Relaxed structures: Zr3RhGa5

In Zr3RhGa5, every Rh atom was replaced by Cu, Pt or Au. Each began in the structure of Zr3RhGa5, and the atoms and the lattice relaxed within its symmetry.

Zr3RhGa5 (P-62m), relaxed in rev-vdW-DF2 (CP2K):
{"group": "P-62m", "cell": {"a": 6.674, "c": 4.039}, "sites": [["Ga", "2d", "1/3", "2/3", 0.5], ["Ga", "3g", 0, 0.7536, 0.5], ["Rh", "1a", 0, 0, 0], ["Zr", "3f", 0, 0.412, 0]]}

Zr3CuGa5 (P-62m), relaxed in PBEsol (our DFT code):
{"group": "P-62m", "cell": {"a": 6.72, "c": 3.845}, "sites": [["Cu", "1a", 0, 0, 0], ["Ga", "2d", "1/3", "2/3", 0.5], ["Ga", "3g", 0, 0.7509, 0.5], ["Zr", "3f", 0, 0.3944, 0]]}

Zr3PtGa5 (P-62m), relaxed in PBEsol (our DFT code):
{"group": "P-62m", "cell": {"a": 6.619, "c": 4.04}, "sites": [["Ga", "2d", "1/3", "2/3", 0.5], ["Ga", "3g", 0, 0.7516, 0.5], ["Pt", "1a", 0, 0, 0], ["Zr", "3f", 0, 0.4228, 0]]}

Zr3PtGa5 (P-62m), relaxed in rev-vdW-DF2 (CP2K):
{"group": "P-62m", "cell": {"a": 6.691, "c": 4.064}, "sites": [["Ga", "2d", "1/3", "2/3", 0.5], ["Ga", "3g", 0, 0.7505, 0.5], ["Pt", "1a", 0, 0, 0], ["Zr", "3f", 0, 0.4207, 0]]}

Zr3AuGa5 (P-62m), unstable to distortion according to a learned potential, relaxed in PBEsol (our DFT code):
{"group": "P-62m", "cell": {"a": 6.778, "c": 3.959}, "sites": [["Au", "1a", 0, 0, 0], ["Ga", "2d", "1/3", "2/3", 0.5], ["Ga", "3g", 0, 0.7393, 0.5], ["Zr", "3f", 0, 0.4095, 0]]}
